Relaxed structures: In0.1875Ga0.8125As/In0.1875Al0.25Ga0.5625As on GaAs(001)

Each layer is strained to the substrate's lattice, and an alloy is one quasirandom cell.

A superlattice of the two layers (Al7As48Ga32In9), relaxed in r2SCAN:
96
Lattice="7.9917 0 0 0 7.9917 0 0 0 34.8749" pbc="T T T"
Ga 4.012 0.026 0.707
In 7.978 0.026 0.743
Ga 4.01 3.978 0.744
Ga 7.977 3.969 0.75
As 2.113 0.002 2.218
As 2.017 3.989 2.154
As 5.974 3.97 2.189
As 5.878 0.021 2.253
Ga 2.055 2.008 3.608
Ga 5.939 2.009 3.648
Ga 2.054 5.979 3.598
Ga 5.939 5.979 3.605
As 0.01 1.994 4.925
As 0.002 5.993 4.907
As 3.987 2.007 5.133
As 3.994 5.98 5.116
In 0.003 3.998 6.547
In 0.003 7.984 6.546
Ga 3.993 3.997 6.555
Ga 3.993 7.986 6.56
As 2.102 3.995 8.068
As 5.889 3.994 8.064
As 2.088 7.987 8.085
As 5.904 7.988 8.081
Ga 2.051 2.006 9.483
Ga 5.939 2.006 9.483
Ga 2.051 5.981 9.482
Ga 5.939 5.981 9.482
As 0 2.079 10.817
As 0.001 5.906 10.811
As 3.994 1.983 10.972
As 3.992 6.003 10.967
Ga 0.002 3.997 12.327
In 0.004 7.985 12.35
Ga 3.991 3.997 12.356
Ga 3.992 7.985 12.408
As 2.003 3.996 13.773
As 5.987 4.004 13.755
As 2.074 7.987 13.903
As 5.917 7.978 13.886
Ga 2.026 2.034 15.248
Ga 5.966 2.035 15.203
Ga 5.964 5.951 15.249
Ga 2.024 5.952 15.257
As 7.969 2.085 16.582
As 7.986 5.899 16.624
As 4.021 2.009 16.68
As 3.997 5.982 16.721
Al 4.019 0.02 18.127
In 7.961 0.015 18.13
Ga 4.012 3.977 18.114
Ga 7.965 3.972 18.113
As 2.004 3.91 19.484
As 2.094 0.105 19.593
As 5.975 3.994 19.579
As 5.889 7.989 19.697
Ga 2.036 2.044 21.05
Al 5.966 2.03 21.053
In 2.031 5.968 21.05
Al 5.957 5.958 21.06
As 0.005 2.095 22.418
As 4.001 2.017 22.532
As 7.896 5.899 22.506
As 4.087 5.994 22.618
Ga 4.006 0.027 23.998
In 7.98 0.024 23.979
Ga 4.005 3.986 23.985
Ga 7.982 3.976 23.98
As 2.011 3.996 25.395
As 5.982 3.989 25.41
As 2.084 0.003 25.499
As 5.904 0.011 25.519
Ga 2.035 2.032 26.867
Ga 5.962 2.035 26.86
Ga 2.036 5.963 26.869
Al 5.963 5.963 26.867
As 7.982 2.08 28.211
As 0 5.905 28.23
As 4.013 2.007 28.324
As 4.003 5.989 28.345
Ga 4.009 3.985 29.744
Ga 7.975 3.979 29.727
Al 4.014 0.016 29.765
In 7.97 0.009 29.757
As 2.001 3.915 31.113
As 2.091 0.1 31.233
As 5.985 3.996 31.194
As 5.896 7.985 31.323
Ga 2.032 2.048 32.677
Al 5.974 2.034 32.67
In 2.025 5.963 32.69
Al 5.965 5.952 32.684
As 4.006 2.027 34.141
As 0.003 2.095 34.051
As 7.891 5.895 34.15
As 4.095 5.978 34.237
